Relaxed surfaces of Sr3Ni2O6 (I4/mmm)

Miller indices refer to the conventional cell with roughly a = 3.9 Å, c = 20.4 Å. A slab's termination, or an adsorbate's site, needn't be the most stable one. Unless it was free, the lattice is the bulk crystal's, which may come from another functional.

A (001) slab (4 Ni, 12 O and 6 Sr atoms, net moment 0.2 μB), relaxed in RPBE:
22
Lattice="3.8542 0 0 0 3.8542 0 0 0 33.7696" pbc="T T F"
O 1.927 1.927 7.712
Sr 0 0 8.083
Ni 1.927 1.927 9.638
O 1.927 0 9.976
O 0 1.927 9.976
Sr 0 0 11.758
O 1.927 0 13.478
O 0 1.927 13.478
Ni 1.927 1.927 13.84
Sr 0 0 15.457
O 1.927 1.927 15.784
O 0 0 17.986
Sr 1.927 1.927 18.313
Ni 0 0 19.93
O 1.927 0 20.292
O 0 1.927 20.292
Sr 1.927 1.927 22.012
O 1.927 0 23.793
O 0 1.927 23.793
Ni 0 0 24.132
Sr 1.927 1.927 25.687
O 0 0 26.057

A (001) slab with C added as an adsorbate (1 C, 8 Ni, 24 O and 12 Sr atoms, net moment 1.5 μB), relaxed in RPBE with the first 34 atoms held:
45
Lattice="3.8542 3.8542 0 -3.8542 3.8542 0 0 0 33.7696" pbc="T T F"
O -1.927 1.927 6.462
O 1.927 1.927 6.462
Sr 0 0 6.833
Sr 0 3.854 6.833
Ni -1.927 1.927 8.388
Ni 1.927 1.927 8.388
O 0 1.927 8.726
O -1.927 3.854 8.726
O 1.927 3.854 8.726
O 0 5.781 8.726
Sr 0 0 10.508
Sr 0 3.854 10.508
O 0 1.927 12.228
O -1.927 3.854 12.228
O 1.927 3.854 12.228
O 0 5.781 12.228
Ni -1.927 1.927 12.59
Ni 1.927 1.927 12.59
Sr 0 0 14.207
Sr 0 3.854 14.207
O -1.927 1.927 14.534
O 1.927 1.927 14.534
O 0 0 16.736
O 0 3.854 16.736
Sr -1.927 1.927 17.063
Sr 1.927 1.927 17.063
Ni 0 0 18.68
Ni 0 3.854 18.68
O 0 1.927 19.042
O -1.927 3.854 19.042
O 1.927 3.854 19.042
O 0 5.781 19.042
Sr -1.927 1.927 20.762
Sr 1.927 1.927 20.762
O -0.006 1.927 22.534
O -1.927 3.848 22.534
O 1.927 3.86 22.534
O 0.006 5.781 22.534
Ni 0 0 22.864
Ni 0 3.854 22.864
Sr -1.927 1.927 24.494
Sr 1.927 1.927 24.529
O 0 0 24.731
O 0 3.854 24.731
C 1.927 1.927 27.352

A (001) slab with C added as an adsorbate (1 C, 8 Ni, 24 O and 12 Sr atoms, net moment 1.4 μB), relaxed in RPBE with the first 34 atoms held:
45
Lattice="3.8542 3.8542 0 -3.8542 3.8542 0 0 0 33.7696" pbc="T T F"
O -1.927 1.927 6.462
O 1.927 1.927 6.462
Sr 0 0 6.833
Sr 0 3.854 6.833
Ni -1.927 1.927 8.388
Ni 1.927 1.927 8.388
O 0 1.927 8.726
O -1.927 3.854 8.726
O 1.927 3.854 8.726
O 0 5.781 8.726
Sr 0 0 10.508
Sr 0 3.854 10.508
O 0 1.927 12.228
O -1.927 3.854 12.228
O 1.927 3.854 12.228
O 0 5.781 12.228
Ni -1.927 1.927 12.59
Ni 1.927 1.927 12.59
Sr 0 0 14.207
Sr 0 3.854 14.207
O -1.927 1.927 14.534
O 1.927 1.927 14.534
O 0 0 16.736
O 0 3.854 16.736
Sr -1.927 1.927 17.063
Sr 1.927 1.927 17.063
Ni 0 0 18.68
Ni 0 3.854 18.68
O 0 1.927 19.042
O -1.927 3.854 19.042
O 1.927 3.854 19.042
O 0 5.781 19.042
Sr -1.927 1.927 20.762
Sr 1.927 1.927 20.762
Ni 0.001 3.869 22.637
Ni 0.001 7.694 22.637
O 0 1.927 22.685
O -1.926 3.854 22.793
O 1.928 3.854 22.793
O 0.001 5.781 22.88
Sr -1.867 1.927 24.277
Sr 1.868 1.927 24.278
O 0.004 0.787 26.158
O 0.004 3.067 26.158
C 0 1.927 26.7

A (001) slab (4 Ni, 12 O and 6 Sr atoms, net moment 0.1 μB), relaxed in r2SCAN:
22
Lattice="3.7733 0 0 0 3.7733 0 0 0 33.3829" pbc="T T F"
O 1.887 1.887 7.728
Sr 0 0 8.049
Ni 1.887 1.887 9.624
O 1.887 0 9.922
O 0 1.887 9.922
Sr 0 0 11.667
O 1.887 0 13.368
O 0 1.887 13.368
Ni 1.887 1.887 13.691
Sr 0 0 15.304
O 1.887 1.887 15.602
O 0 0 17.781
Sr 1.887 1.887 18.079
Ni 0 0 19.692
O 1.887 0 20.015
O 0 1.887 20.015
Sr 1.887 1.887 21.716
O 1.887 0 23.461
O 0 1.887 23.461
Ni 0 0 23.759
Sr 1.887 1.887 25.334
O 0 0 25.655

A (101) slab (12 Ni, 36 O and 18 Sr atoms), relaxed in r2SCAN:
66
Lattice="3.7733 0 0 0 20.5085 0 0 0 25.8938" pbc="T T F"
O 0 2.261 7.663
O 1.887 12.515 7.663
Ni 1.887 2.577 7.906
Ni 0 12.831 7.906
O 1.887 4.29 8.393
O 0 14.545 8.393
Sr 1.887 6.644 8.78
Sr 0 16.898 8.78
O 0 8.43 8.867
O 1.887 18.684 8.867
Sr 0 0.002 9.12
Sr 1.887 10.256 9.12
O 1.887 1.585 9.533
O 0 11.84 9.533
Sr 0 3.609 9.992
Sr 1.887 13.864 9.992
O 0 6.062 10.399
O 1.887 16.316 10.399
Ni 0 7.982 10.702
O 1.887 8.304 10.743
Ni 1.887 18.236 10.702
O 0 18.559 10.743
O 0 1.294 11.357
Ni 1.887 1.607 11.442
O 1.887 11.548 11.357
Ni 0 11.861 11.442
O 1.887 3.514 11.832
O 0 13.768 11.832
Sr 1.887 6.004 12.321
Sr 0 16.258 12.321
O 0 7.885 12.622
O 1.887 18.14 12.622
Sr 1.887 9.56 12.947
Sr 0 19.814 12.947
O 1.887 0.98 13.272
O 0 11.235 13.272
Sr 0 2.862 13.573
Sr 1.887 13.116 13.573
O 0 5.352 14.062
O 1.887 15.606 14.062
Ni 0 7.259 14.451
O 1.887 7.572 14.537
Ni 1.887 17.513 14.451
O 0 17.826 14.537
O 0 0.561 15.151
Ni 1.887 0.884 15.192
O 1.887 10.816 15.151
Ni 0 11.138 15.192
O 1.887 2.804 15.495
O 0 13.058 15.495
Sr 1.887 5.256 15.902
Sr 0 15.511 15.902
O 0 7.28 16.361
O 1.887 17.535 16.361
Sr 1.887 8.864 16.773
Sr 0 19.118 16.773
O 1.887 0.436 17.026
O 0 10.69 17.026
Sr 0 2.222 17.114
Sr 1.887 12.476 17.114
O 0 4.575 17.501
O 1.887 14.83 17.501
Ni 0 6.289 17.988
Ni 1.887 16.543 17.988
O 1.887 6.605 18.231
O 0 16.859 18.231

A (114) slab (20 Ni, 60 O and 30 Sr atoms), relaxed in r2SCAN:
110
Lattice="5.3363 0 0 0 22.8093 0 0 0 27.6363" pbc="T T F"
Ni 2.668 4.323 8.147
Ni 0 15.728 8.147
O 1.229 3.382 8.558
O 4.107 3.382 8.558
O 2.668 6.071 8.575
O 1.439 14.787 8.557
O 3.898 14.787 8.557
O 0 17.476 8.575
Sr 0 5.793 8.698
Sr 2.668 17.198 8.698
Sr 2.668 1.176 9.058
Sr 0 12.581 9.057
O 1.241 10.484 9.562
O 4.095 10.484 9.562
O 1.427 21.888 9.563
O 3.909 21.888 9.563
O 0 7.94 9.784
Sr 2.668 8.35 9.778
O 2.668 19.345 9.785
Sr 0 19.755 9.778
Ni 0 3.008 9.942
Ni 2.668 14.413 9.941
Ni 0 9.608 10.479
Ni 2.668 21.012 10.479
O 0 4.76 10.889
O 2.668 16.165 10.889
O 1.355 2.13 10.971
O 3.981 2.13 10.971
Sr 2.668 4.488 11.015
O 1.313 13.534 10.971
O 4.023 13.534 10.971
Sr 0 15.892 11.015
Sr 2.668 11.397 11.416
Sr 0 22.802 11.416
O 1.346 9.234 11.864
O 3.99 9.234 11.864
O 1.322 20.639 11.865
O 4.014 20.639 11.865
O 2.668 6.649 12.027
O 0 18.054 12.028
Sr 0 6.955 12.215
Sr 2.668 18.36 12.216
Ni 2.668 1.774 12.343
Ni 0 13.179 12.342
Ni 2.668 8.368 12.907
Ni 0 19.773 12.907
Sr 0 3.193 13.121
Sr 2.668 14.598 13.12
O 2.668 3.499 13.286
O 0 14.903 13.286
O 1.33 0.893 13.393
O 4.007 0.893 13.393
O 1.338 12.297 13.393
O 3.998 12.297 13.393
Sr 0 10.156 13.818
Sr 2.668 21.561 13.818
O 1.338 8.015 14.243
O 3.998 8.015 14.243
O 1.33 19.42 14.244
O 4.007 19.42 14.244
O 0 5.409 14.35
O 2.668 16.814 14.35
Sr 2.668 5.715 14.516
Sr 0 17.12 14.516
Ni 0 0.54 14.729
Ni 2.668 11.944 14.729
Ni 0 7.134 15.293
Ni 2.668 18.538 15.294
Sr 2.668 1.952 15.421
Sr 0 13.357 15.42
O 0 2.258 15.609
O 2.668 13.663 15.608
O 1.346 11.078 15.771
O 3.99 11.078 15.771
O 1.322 22.483 15.772
O 4.014 22.483 15.772
Sr 2.668 8.915 16.22
Sr 0 20.32 16.221
Sr 0 4.42 16.621
Sr 2.668 15.825 16.621
O 2.668 4.148 16.748
O 1.313 6.778 16.665
O 4.023 6.778 16.665
O 0 15.553 16.748
O 1.355 18.183 16.665
O 3.981 18.183 16.665
Ni 0 10.705 17.157
Ni 2.668 22.11 17.158
Ni 2.668 5.9 17.695
Ni 0 17.304 17.695
Sr 0 0.558 17.859
O 2.668 0.968 17.853
Sr 2.668 11.963 17.858
O 0 12.372 17.852
O 1.241 9.829 18.074
O 4.095 9.829 18.074
O 1.427 21.233 18.074
O 3.909 21.233 18.074
Sr 0 7.732 18.579
Sr 2.668 19.136 18.579
Sr 2.668 3.115 18.938
Sr 0 14.519 18.938
O 0 2.837 19.062
O 1.439 5.525 19.079
O 3.897 5.525 19.079
O 2.668 14.241 19.061
O 1.229 16.93 19.079
O 4.107 16.93 19.079
Ni 0 4.585 19.489
Ni 2.668 15.989 19.489

A (115) slab (20 Ni, 60 O and 30 Sr atoms), relaxed in r2SCAN:
110
Lattice="5.3363 0 0 2.6682 24.173 0 0 0 27.6074" pbc="T T F"
Ni 5.332 0.265 8.135
O 4.106 23.467 8.449
O 6.561 23.462 8.446
O 5.336 1.956 8.749
Sr 2.666 21.241 8.718
Sr 2.665 1.661 8.837
O 2.667 16.627 8.977
Sr 5.335 17.068 9.031
O 3.912 19.124 9.028
O 6.758 19.124 9.028
Ni 2.668 11.408 9.222
O 1.225 10.456 9.584
O 4.109 10.454 9.583
O 2.667 13.09 9.835
Ni 5.334 22.951 9.789
Sr 2.665 8.278 9.909
Sr 5.336 12.855 9.894
Ni 2.667 18.166 9.852
O 2.668 3.645 10.176
Sr 5.332 4.053 10.211
O 1.417 6.18 10.219
O 3.91 6.178 10.218
O 3.977 21.98 10.73
O 6.691 21.98 10.729
O 2.667 0.413 10.914
Ni 5.335 10.004 10.95
O 5.336 14.988 10.937
Sr 5.335 0.126 11.009
Ni 2.664 5.229 11.046
Sr 5.334 19.833 10.966
Sr 2.668 15.277 11.167
O 4.021 17.616 11.157
O 6.649 17.617 11.157
O 1.356 9.063 11.924
O 3.976 9.063 11.922
O 5.335 11.684 12.034
Sr 2.667 11.391 12.086
Ni 5.336 16.597 12.075
Ni 2.666 21.472 12.052
Sr 5.333 6.911 12.169
O 5.335 2.154 12.256
O 1.321 4.736 12.389
O 4.011 4.73 12.385
Sr 2.669 2.429 12.481
O 4.002 20.482 13.005
O 6.668 20.481 13.003
Sr 5.335 22.795 12.977
Sr 2.667 18.29 13.187
O 2.668 23.081 13.173
Ni 5.338 3.759 13.322
Ni 2.667 8.597 13.265
O 2.668 13.496 13.294
O 4.007 16.101 13.365
O 6.666 16.1 13.364
Sr 5.337 13.817 13.475
Sr 5.336 9.926 14.132
O 1.329 7.642 14.243
O 4.006 7.643 14.243
O 2.668 10.247 14.314
Ni 2.669 15.146 14.343
Ni 5.335 19.984 14.285
O 2.668 0.662 14.434
Sr 2.669 5.453 14.42
Sr 5.337 0.948 14.631
O 1.335 3.261 14.602
O 4.005 3.262 14.605
Sr 2.667 21.315 15.127
O 4.015 19.007 15.218
O 6.662 19.013 15.223
Sr 5.339 16.832 15.438
O 5.338 21.589 15.352
Ni 5.337 7.146 15.532
Sr 2.669 12.352 15.522
Ni 2.671 2.271 15.556
O 5.338 12.06 15.573
O 3.98 14.68 15.684
O 6.697 14.681 15.685
Sr 2.669 8.466 16.441
O 1.315 6.127 16.45
O 4.023 6.127 16.45
Sr 5.338 3.91 16.641
Ni 2.673 18.514 16.561
Sr 5.337 23.617 16.598
O 5.337 8.755 16.671
Ni 5.338 13.739 16.658
O 2.669 23.331 16.693
O 1.36 1.763 16.877
O 3.981 1.763 16.879
O 3.919 17.563 17.388
O 6.762 17.565 17.389
Sr 5.341 19.69 17.396
O 2.668 20.098 17.431
Sr 5.337 10.888 17.714
Sr 2.671 15.466 17.699
Ni 5.339 0.792 17.818
Ni 2.67 5.577 17.756
O 2.669 10.653 17.772
O 4.111 13.287 18.023
O 6.564 13.289 18.024
Ni 2.669 12.335 18.385
O 1.424 4.619 18.579
O 3.915 4.619 18.579
Sr 5.337 6.675 18.576
O 2.67 7.117 18.63
Sr 2.672 22.082 18.771
Sr 2.67 2.503 18.889
O 5.337 21.787 18.858
O 1.231 0.276 19.159
O 4.112 0.281 19.161
Ni 5.341 23.478 19.472

A (113) slab (20 Ni, 60 O and 30 Sr atoms, net moment 2.2 μB), relaxed in r2SCAN with the first 46 atoms held:
110
Lattice="5.3363 0 0 2.6682 21.6894 0 0 0 28.89" pbc="T T F"
Sr 5.336 18.735 11.906
Sr 5.336 11.775 12.013
O 2.668 12.056 12.124
Ni 5.336 5.499 12.391
O 1.334 9.489 12.54
O 4.002 9.489 12.54
O 4.002 16.644 12.511
O 6.67 16.644 12.511
Ni 2.668 20.634 12.66
O 5.336 14.078 12.927
Sr 2.668 14.359 13.038
Sr 2.668 7.398 13.145
Sr 2.668 0.438 13.252
O 5.336 0.719 13.364
Ni 5.336 15.852 13.631
O 1.334 5.307 13.751
O 4.002 5.307 13.751
O 4.002 19.842 13.78
O 6.67 19.842 13.78
Ni 5.336 9.297 13.9
O 2.668 2.741 14.167
Sr 5.336 3.022 14.278
Sr 2.668 17.751 14.385
Sr 2.668 10.79 14.492
O 5.336 11.071 14.604
Ni 2.668 4.515 14.871
O 1.334 8.505 15.02
O 4.002 8.505 15.02
O 4.002 15.66 14.99
O 6.67 15.66 14.99
Ni 5.336 19.65 15.139
O 2.668 13.093 15.407
Sr 5.336 13.374 15.518
Sr 5.336 6.414 15.625
Sr 2.668 21.143 15.732
O 5.336 21.424 15.844
Ni 2.668 14.867 16.111
O 1.334 4.323 16.23
O 4.002 4.323 16.23
O 4.002 18.857 16.26
O 6.67 18.857 16.26
Ni 2.668 8.313 16.379
O 5.336 1.756 16.647
Sr 2.668 2.037 16.758
Sr 5.336 16.766 16.865
Sr 5.336 9.806 16.972
Ni 5.329 0.835 8.114
O 5.35 2.619 8.349
Sr 2.666 2.36 8.473
O 4.11 21.687 8.677
O 6.555 21.665 8.656
O 1.298 6.928 8.892
O 2.748 4.576 9.337
Ni 5.325 11.365 9.255
Sr 5.31 4.86 9.359
Sr 2.669 19.611 9.412
O 5.323 13.146 9.547
Sr 2.663 12.85 9.747
O 3.922 10.502 9.95
Ni 2.472 6.27 9.979
O 1.418 10.565 9.972
O 3.918 17.626 10.115
O 6.754 17.62 10.11
Ni 5.34 21.501 10.101
Sr 5.391 8.414 10.527
Sr 5.336 15.541 10.515
O 2.659 15.106 10.578
O 2.68 1.664 10.817
Sr 5.346 1.389 10.947
O 4.036 6.296 11.097
Ni 2.668 16.847 11.108
O 3.98 20.798 11.24
O 6.702 20.795 11.236
O 1.317 6.393 11.392
Ni 2.675 10.254 11.377
O 5.37 3.697 11.658
Sr 2.686 3.956 11.881
O 2.667 10.105 17.093
Ni 5.337 3.569 17.364
O 1.351 7.537 17.493
O 3.99 7.541 17.497
O 3.981 14.684 17.537
O 6.692 14.684 17.537
Ni 2.667 18.65 17.671
Sr 2.669 12.381 17.811
O 5.336 12.098 17.964
Sr 2.692 5.433 18.173
Sr 5.334 19.973 18.245
O 2.674 20.4 18.199
O 1.265 3.349 18.749
Ni 5.339 13.947 18.672
O 3.917 17.872 18.664
O 6.756 17.864 18.659
O 4.127 3.333 18.857
Ni 5.352 7.337 18.895
Sr 5.336 0.998 18.997
O 2.665 0.853 19.14
O 5.356 9.074 19.435
Sr 2.671 15.842 19.355
Sr 2.683 8.661 19.488
Ni 2.649 2.604 19.78
O 4.128 6.546 19.901
O 1.269 6.577 19.903
O 4.11 13.737 20.1
O 6.576 13.727 20.093
Sr 5.345 11.342 20.276
O 2.683 11.06 20.439
Ni 2.677 12.848 20.638
Sr 5.431 4.619 20.678
O 2.468 3.476 21.248

A (100) slab (12 Ni, 36 O and 18 Sr atoms), relaxed in r2SCAN:
66
Lattice="3.7733 0 0 0 20.1584 0 0 0 24.8333" pbc="T T F"
O 0 2.055 7.54
O 0 18.103 7.54
Ni 1.887 2.386 7.732
O 0 8.309 7.733
Sr 1.887 10.079 7.748
O 0 11.849 7.733
Ni 1.887 17.772 7.732
O 1.887 4.151 7.941
O 1.887 16.007 7.94
Sr 1.887 6.514 7.962
Sr 1.887 13.645 7.962
Sr 0 0 9.291
O 1.887 1.681 9.496
O 1.887 18.477 9.496
Sr 0 3.729 9.628
O 0 6.216 9.639
Ni 0 8.162 9.638
O 1.887 8.48 9.617
O 1.887 11.679 9.617
Ni 0 11.996 9.638
O 0 13.942 9.638
Sr 0 16.429 9.628
O 0 1.691 11.352
Ni 1.887 2.011 11.371
Ni 1.887 18.147 11.371
O 0 18.468 11.352
O 1.887 3.95 11.463
O 0 8.378 11.54
O 0 11.781 11.54
O 1.887 16.208 11.462
Sr 1.887 6.479 11.553
Sr 1.887 10.079 11.595
Sr 1.887 13.679 11.553
Sr 0 0 13.238
O 1.887 1.701 13.293
Sr 0 3.6 13.28
Sr 0 16.559 13.28
O 1.887 18.457 13.293
O 0 6.129 13.371
O 0 14.03 13.371
Ni 0 8.069 13.462
O 1.887 8.389 13.481
O 1.887 11.77 13.481
Ni 0 12.09 13.462
O 0 1.599 15.216
Ni 1.887 1.917 15.195
O 1.887 3.863 15.195
Sr 1.887 6.35 15.205
Sr 1.887 13.809 15.205
O 1.887 16.295 15.195
Ni 1.887 18.241 15.195
O 0 18.559 15.216
O 0 8.398 15.337
O 0 11.76 15.337
Sr 1.887 10.079 15.542
Sr 0 3.565 16.871
O 0 5.928 16.892
O 0 14.23 16.893
Sr 0 16.593 16.871
Sr 0 0 17.085
O 1.887 1.77 17.101
Ni 0 7.693 17.101
Ni 0 12.465 17.101
O 1.887 18.389 17.1
O 1.887 8.025 17.294
O 1.887 12.134 17.293

A (001) slab with O added as an adsorbate (16 Ni, 49 O and 24 Sr atoms, net moment 0.8 μB), relaxed in RPBE with the first 44 atoms held:
89
Lattice="7.7083 0 0 0 7.7083 0 0 0 33.7696" pbc="T T F"
O 1.927 1.927 6.462
O 5.781 1.927 6.462
O 1.927 5.781 6.462
O 5.781 5.781 6.462
Sr 0 0 6.833
Sr 3.854 0 6.833
Sr 0 3.854 6.833
Sr 3.854 3.854 6.833
Ni 1.927 1.927 8.388
Ni 5.781 1.927 8.388
Ni 1.927 5.781 8.388
Ni 5.781 5.781 8.388
O 1.927 0 8.726
O 5.781 0 8.726
O 0 1.927 8.726
O 3.854 1.927 8.726
O 1.927 3.854 8.726
O 5.781 3.854 8.726
O 0 5.781 8.726
O 3.854 5.781 8.726
Sr 0 0 10.507
Sr 3.854 0 10.507
Sr 0 3.854 10.507
Sr 3.854 3.854 10.507
O 1.927 0 12.228
O 5.781 0 12.228
O 0 1.927 12.228
O 3.854 1.927 12.228
O 1.927 3.854 12.228
O 5.781 3.854 12.228
O 0 5.781 12.228
O 3.854 5.781 12.228
Ni 1.927 1.927 12.59
Ni 5.781 1.927 12.59
Ni 1.927 5.781 12.59
Ni 5.781 5.781 12.59
Sr 0 0 14.207
Sr 3.854 0 14.207
Sr 0 3.854 14.207
Sr 3.854 3.854 14.207
O 1.927 1.927 14.534
O 5.781 1.927 14.534
O 1.927 5.781 14.534
O 5.781 5.781 14.534
O 0.003 0 16.734
O 3.851 0 16.735
O 0.003 3.854 16.734
O 3.851 3.854 16.737
Sr 1.928 1.927 17.063
Sr 5.781 1.928 17.062
Sr 1.928 5.781 17.063
Sr 5.781 5.781 17.062
Ni 0.001 0 18.676
Ni 3.852 0 18.677
Ni 0.003 3.854 18.676
Ni 3.851 3.854 18.681
O 1.927 0 19.047
O 5.781 0 19.032
O 0.001 1.927 19.039
O 3.852 1.926 19.044
O 5.782 3.854 19.035
O 0.001 5.781 19.039
O 3.852 5.782 19.044
O 1.925 3.854 19.05
Sr 1.922 1.921 20.771
Sr 5.785 1.927 20.756
Sr 1.922 5.788 20.771
Sr 5.785 5.781 20.756
O 5.777 0 22.512
O 3.855 1.925 22.528
O 1.923 3.854 22.51
O 5.781 3.854 22.532
O 3.855 5.783 22.528
O 1.928 0 22.599
O 7.707 1.921 22.557
O 7.707 5.788 22.557
Ni 3.839 3.854 22.844
Ni 3.863 0 22.874
Ni 7.702 0 22.855
Ni 0.013 3.854 22.882
Sr 5.728 1.995 24.423
Sr 5.728 5.714 24.423
Sr 1.977 1.955 24.493
Sr 1.977 5.753 24.493
O 3.959 0 24.746
O 3.853 3.854 24.815
O 7.706 3.854 24.778
O 7.408 0 24.91
O 0.872 0 25.748

A (001) slab with O added as an adsorbate (16 Ni, 49 O and 24 Sr atoms, net moment 0.8 μB), relaxed in RPBE with the first 44 atoms held:
89
Lattice="7.7083 0 0 0 7.7083 0 0 0 33.7696" pbc="T T F"
O 1.927 1.927 6.462
O 5.781 1.927 6.462
O 1.927 5.781 6.462
O 5.781 5.781 6.462
Sr 0 0 6.833
Sr 3.854 0 6.833
Sr 0 3.854 6.833
Sr 3.854 3.854 6.833
Ni 1.927 1.927 8.388
Ni 5.781 1.927 8.388
Ni 1.927 5.781 8.388
Ni 5.781 5.781 8.388
O 1.927 0 8.726
O 5.781 0 8.726
O 0 1.927 8.726
O 3.854 1.927 8.726
O 1.927 3.854 8.726
O 5.781 3.854 8.726
O 0 5.781 8.726
O 3.854 5.781 8.726
Sr 0 0 10.507
Sr 3.854 0 10.507
Sr 0 3.854 10.507
Sr 3.854 3.854 10.507
O 1.927 0 12.228
O 5.781 0 12.228
O 0 1.927 12.228
O 3.854 1.927 12.228
O 1.927 3.854 12.228
O 5.781 3.854 12.228
O 0 5.781 12.228
O 3.854 5.781 12.228
Ni 1.927 1.927 12.59
Ni 5.781 1.927 12.59
Ni 1.927 5.781 12.59
Ni 5.781 5.781 12.59
Sr 0 0 14.207
Sr 3.854 0 14.207
Sr 0 3.854 14.207
Sr 3.854 3.854 14.207
O 1.927 1.927 14.534
O 5.781 1.927 14.534
O 1.927 5.781 14.534
O 5.781 5.781 14.534
O 0.004 0.004 16.736
O 3.849 0.004 16.735
O 0.004 3.849 16.735
O 3.85 3.85 16.737
Sr 1.927 1.927 17.064
Sr 5.781 1.927 17.063
Sr 1.927 5.781 17.063
Sr 5.781 5.781 17.064
Ni 0.002 0.002 18.679
Ni 3.852 0.003 18.677
Ni 0.003 3.852 18.677
Ni 3.851 3.851 18.681
O 5.781 0.002 19.03
O 5.782 3.852 19.033
O 0.002 5.781 19.03
O 3.852 5.782 19.033
O 1.927 0.002 19.051
O 0.002 1.927 19.051
O 3.851 1.926 19.053
O 1.926 3.851 19.053
Sr 1.921 1.921 20.78
Sr 5.785 1.927 20.762
Sr 1.927 5.785 20.762
Sr 5.781 5.781 20.751
O 5.775 0 22.495
O 3.862 1.926 22.531
O 5.784 3.848 22.535
O 1.926 3.862 22.531
O 0 5.775 22.495
O 3.848 5.784 22.535
O 7.705 1.92 22.608
O 1.92 7.705 22.608
Ni 7.698 7.698 22.835
Ni 3.868 0.006 22.879
Ni 0.006 3.868 22.879
Ni 3.851 3.851 22.851
Sr 5.676 5.676 24.437
Sr 5.809 1.93 24.463
Sr 2.025 2.025 24.487
Sr 1.93 5.809 24.463
O 3.863 3.863 24.823
O 7.707 3.908 24.764
O 3.908 7.707 24.764
O 7.444 7.444 24.865
O 0.503 0.503 25.795

A (001) slab with O2H added as an adsorbate (1 H, 16 Ni, 50 O and 24 Sr atoms, net moment 5.1 μB), relaxed in RPBE with the first 44 atoms held:
91
Lattice="7.7083 0 0 0 7.7083 0 0 0 33.7696" pbc="T T F"
O 1.927 1.927 6.462
O 5.781 1.927 6.462
O 1.927 5.781 6.462
O 5.781 5.781 6.462
Sr 0 0 6.833
Sr 3.854 0 6.833
Sr 0 3.854 6.833
Sr 3.854 3.854 6.833
Ni 1.927 1.927 8.388
Ni 5.781 1.927 8.388
Ni 1.927 5.781 8.388
Ni 5.781 5.781 8.388
O 1.927 0 8.726
O 5.781 0 8.726
O 0 1.927 8.726
O 3.854 1.927 8.726
O 1.927 3.854 8.726
O 5.781 3.854 8.726
O 0 5.781 8.726
O 3.854 5.781 8.726
Sr 0 0 10.507
Sr 3.854 0 10.507
Sr 0 3.854 10.507
Sr 3.854 3.854 10.507
O 1.927 0 12.228
O 5.781 0 12.228
O 0 1.927 12.228
O 3.854 1.927 12.228
O 1.927 3.854 12.228
O 5.781 3.854 12.228
O 0 5.781 12.228
O 3.854 5.781 12.228
Ni 1.927 1.927 12.59
Ni 5.781 1.927 12.59
Ni 1.927 5.781 12.59
Ni 5.781 5.781 12.59
Sr 0 0 14.207
Sr 3.854 0 14.207
Sr 0 3.854 14.207
Sr 3.854 3.854 14.207
O 1.927 1.927 14.534
O 5.781 1.927 14.534
O 1.927 5.781 14.534
O 5.781 5.781 14.534
O 3.854 0 16.734
O 7.707 0 16.736
O 3.854 3.854 16.738
O 7.707 3.854 16.734
Sr 1.927 1.927 17.063
Sr 5.779 1.927 17.064
Sr 1.927 5.781 17.064
Sr 5.779 5.781 17.062
Ni 3.853 0 18.679
Ni 7.706 0 18.679
Ni 3.853 3.854 18.684
Ni 7.706 3.853 18.677
O 5.778 0 19.04
O 3.853 1.926 19.048
O 7.706 1.929 19.039
O 1.925 3.853 19.045
O 5.781 3.853 19.048
O 3.852 5.781 19.046
O 7.706 5.778 19.037
O 1.928 7.708 19.037
Sr 1.923 1.921 20.76
Sr 5.781 1.922 20.77
Sr 1.921 5.786 20.763
Sr 5.782 5.785 20.761
O 1.904 0 22.545
O 0.001 1.899 22.544
O 1.926 3.854 22.544
O 3.853 5.792 22.547
O 7.704 5.81 22.548
O 5.799 7.705 22.543
O 3.849 1.917 22.558
O 5.776 3.855 22.557
Ni 7.702 0.003 22.678
Ni 7.706 3.848 22.892
Ni 3.85 3.855 22.882
Ni 3.856 7.707 22.883
Sr 1.942 1.932 24.445
Sr 5.769 5.767 24.446
Sr 5.742 1.957 24.501
Sr 1.936 5.772 24.456
O 0.003 3.841 24.774
O 3.846 3.859 24.816
O 3.863 7.703 24.769
O 0.085 7.618 25.364
H 0.006 7.693 26.332
O 5.588 1.98 27.456
O 6.379 1.31 28.167

A (001) slab with O added as an adsorbate (8 Ni, 25 O and 12 Sr atoms, net moment 0.4 μB), relaxed in RPBE with the first 34 atoms held:
45
Lattice="3.8542 3.8542 0 -3.8542 3.8542 0 0 0 33.7696" pbc="T T F"
O -1.927 1.927 6.462
O 1.927 1.927 6.462
Sr 0 0 6.833
Sr 0 3.854 6.833
Ni -1.927 1.927 8.388
Ni 1.927 1.927 8.388
O 0 1.927 8.726
O -1.927 3.854 8.726
O 1.927 3.854 8.726
O 0 5.781 8.726
Sr 0 0 10.508
Sr 0 3.854 10.508
O 0 1.927 12.228
O -1.927 3.854 12.228
O 1.927 3.854 12.228
O 0 5.781 12.228
Ni -1.927 1.927 12.59
Ni 1.927 1.927 12.59
Sr 0 0 14.207
Sr 0 3.854 14.207
O -1.927 1.927 14.534
O 1.927 1.927 14.534
O 0 0 16.736
O 0 3.854 16.736
Sr -1.927 1.927 17.063
Sr 1.927 1.927 17.063
Ni 0 0 18.68
Ni 0 3.854 18.68
O 0 1.927 19.042
O -1.927 3.854 19.042
O 1.927 3.854 19.042
O 0 5.781 19.042
Sr -1.927 1.927 20.762
Sr 1.927 1.927 20.762
O -1.932 3.856 22.545
O 1.932 3.856 22.545
O 0 5.777 22.485
O 0 1.924 22.596
Ni 0 7.692 22.813
Ni 0 3.876 22.874
Sr -1.886 1.912 24.477
Sr 1.886 1.912 24.477
O 0 3.949 24.735
O 0 7.412 24.891
O 0 0.848 25.779
